Relaxed structures from a DFT study of these cases:
- As in place of one Al atom in the top plane of the Al(111) surface
- As in place of one Al atom 2.4 Å below the Al(111) surface
- As in place of one Al atom 4.7 Å below the Al(111) surface

They can include metastable forms, forms that only their symmetry keeps from distorting, and reference structures, such as a clean host or a free molecule. Many lattices were held, and may come from another functional. Learned potentials proposed many of the starting structures, and made any amorphous part.

A slab (41 Al and 1 As atoms), relaxed in rev-vdW-DF2 with the first 14 atoms held:
42
Lattice="7.553 0 0 -3.7765 6.5411 0 0 0 25.2" pbc="T T F"
Al 4.316 0.623 5.5
Al -0.54 1.557 5.5
Al 2.158 2.492 5.5
Al 4.856 3.426 5.5
Al 0 4.361 5.5
Al 2.697 5.295 5.5
Al -2.158 6.23 5.5
Al 5.935 0.311 7.831
Al 1.079 1.246 7.831
Al 3.776 2.18 7.831
Al -1.079 3.115 7.831
Al 1.618 4.049 7.831
Al 4.316 4.984 7.831
Al -0.54 5.918 7.831
Al 0.004 0.003 10.119
Al 2.699 0.934 10.121
Al 5.399 1.871 10.125
Al 0.54 2.806 10.122
Al 3.236 3.734 10.125
Al -1.612 4.674 10.133
Al 1.074 5.608 10.129
Al 4.344 0.637 12.507
Al -0.511 1.571 12.478
Al 2.176 2.504 12.498
Al 4.871 3.442 12.508
Al 0.013 4.379 12.514
Al 2.711 5.309 12.471
Al -2.143 6.257 12.496
Al 5.967 0.321 14.807
Al 3.775 2.193 14.811
Al -1.036 3.125 14.792
Al 1.647 4.075 14.82
Al 4.342 5.002 14.834
Al -0.539 5.956 14.83
Al 1.063 1.243 14.885
Al 5.514 1.94 17.115
Al -1.55 4.705 17.14
Al 2.906 1.065 17.204
Al 0.644 3.06 17.181
Al 3.343 3.834 17.169
Al 1.15 5.724 17.165
As 0.39 0.513 17.396

A slab (41 Al and 1 As atoms), relaxed in rev-vdW-DF2 with the first 14 atoms held:
42
Lattice="7.553 0 0 -3.7765 6.5411 0 0 0 25.2" pbc="T T F"
Al 4.316 0.623 5.5
Al -0.54 1.557 5.5
Al 2.158 2.492 5.5
Al 4.856 3.426 5.5
Al 0 4.361 5.5
Al 2.697 5.295 5.5
Al -2.158 6.23 5.5
Al 5.935 0.311 7.831
Al 1.079 1.246 7.831
Al 3.776 2.18 7.831
Al -1.079 3.115 7.831
Al 1.618 4.049 7.831
Al 4.316 4.984 7.831
Al -0.54 5.918 7.831
Al 0.002 0.005 10.12
Al 2.698 0.93 10.122
Al 5.394 1.868 10.144
Al 0.535 2.804 10.112
Al 3.238 3.736 10.111
Al -1.623 4.675 10.124
Al 1.082 5.609 10.111
Al 4.324 0.605 12.528
Al -0.531 1.577 12.527
Al 2.173 2.487 12.496
Al 4.834 3.425 12.525
Al -0.016 4.353 12.502
Al 2.696 5.313 12.497
Al -2.16 6.235 12.501
Al 1.066 1.241 14.838
As 1.624 4.032 14.831
Al 4.323 4.981 14.834
Al -0.541 5.93 14.837
Al 5.931 0.313 14.856
Al 3.782 2.178 14.855
Al -1.09 3.11 14.856
Al 2.676 0.954 17.199
Al 5.388 1.87 17.241
Al 0.535 2.786 17.246
Al 3.239 3.753 17.243
Al -1.61 4.675 17.196
Al 1.048 5.612 17.24
Al 3.759 6.522 17.199

A slab (41 Al and 1 As atoms), relaxed in rev-vdW-DF2 with the first 14 atoms held:
42
Lattice="7.553 0 0 -3.7765 6.5411 0 0 0 25.2" pbc="T T F"
Al 4.316 0.623 5.5
Al -0.54 1.557 5.5
Al 2.158 2.492 5.5
Al 4.856 3.426 5.5
Al 0 4.361 5.5
Al 2.697 5.295 5.5
Al -2.158 6.23 5.5
Al 5.935 0.311 7.831
Al 1.079 1.246 7.831
Al 3.776 2.18 7.831
Al -1.079 3.115 7.831
Al 1.618 4.049 7.831
Al 4.316 4.984 7.831
Al -0.54 5.918 7.831
Al 2.687 0.93 10.115
Al 5.395 1.878 10.117
Al 0.539 2.802 10.092
Al 3.251 3.713 10.135
Al -1.607 4.695 10.133
Al 1.084 5.6 10.116
Al 3.746 6.538 10.133
Al -0.518 1.566 12.501
Al 2.136 2.508 12.501
Al 4.872 3.444 12.504
Al -0.005 4.336 12.501
Al 2.707 5.273 12.504
Al -2.182 6.236 12.503
As 4.313 0.621 12.776
Al 1.098 1.247 14.82
Al -1.09 3.086 14.818
Al 1.599 4.06 14.819
Al 4.313 4.982 14.825
Al 5.996 0.306 14.874
Al 3.739 2.234 14.873
Al -0.575 5.853 14.874
Al 2.708 0.932 17.193
Al 5.383 1.861 17.193
Al 1.068 5.619 17.194
Al 0.534 2.802 17.269
Al 3.228 3.752 17.271
Al -1.634 4.663 17.272
Al -3.768 6.537 17.272
